Orthorhombic AgAuSn2Sb2 from first principles

AgAuSn2Sb2 was derived from AuSnSb (Pbca; itself a constructed crystal) by replacing 50% of the Au by Ag in an ordered pattern.

PBEsol: plane-wave DFT (VASP), gave the structure
PET-MAD-S 1.6: machine-learned potential, relaxed for itself
r2SCAN: meta-GGA DFT (VASP), at the PBEsol geometry

Computing times, on virtual CPUs of a shared Intel Xeon server
Method | k-points | One run
PBEsol (VASP) | 5×5×2 | 3 min on 8 CPUs
r2SCAN (VASP) | 5×5×2 | 2.7 min on 16 CPUs
PET-MAD-S 1.6 | n/a | under 1 s on 1 CPU
One run is the wall time to compute the 24-atom cell from scratch, at fixed geometry with those k-points, plus any analysis of its bands, orbitals and charges, which differs between methods.

The density of states is a broadened average over interpolated bands, and can be 20% or more from the value at the Fermi level itself.

The crystal is orthorhombic, Pca21 (No. 29), with a = 6.753 Å, b = 6.722 Å, c = 13.147 Å. Its sites are Sn 4a (0.687, 0.112, 0.0689), 4a (0.176, 0.393, 0.4323); Sb 4a (0.432, 0.125, 0.3191), 4a (0.447, 0.624, 0.1817); Ag 4a (0.808, 0.246, 0.3691); Au 4a (0.320, 0.253, 0.1289).

At 0 K, PET-MAD-S 1.6 finds no imaginary vibration at the zone centre.

Method | Formation energy (eV/atom) | Volume per atom (Å³) | Bulk modulus (GPa) | Density of states within 0.4 eV of E_F (states/eV per atom)
PBEsol | −0.046 | 24.87 | n/a | 0.37
PET-MAD-S 1.6 | 0.033 | 25.72 | 68 | n/a
r2SCAN | n/a | n/a | n/a | 0.32

It has no band gap in PBEsol.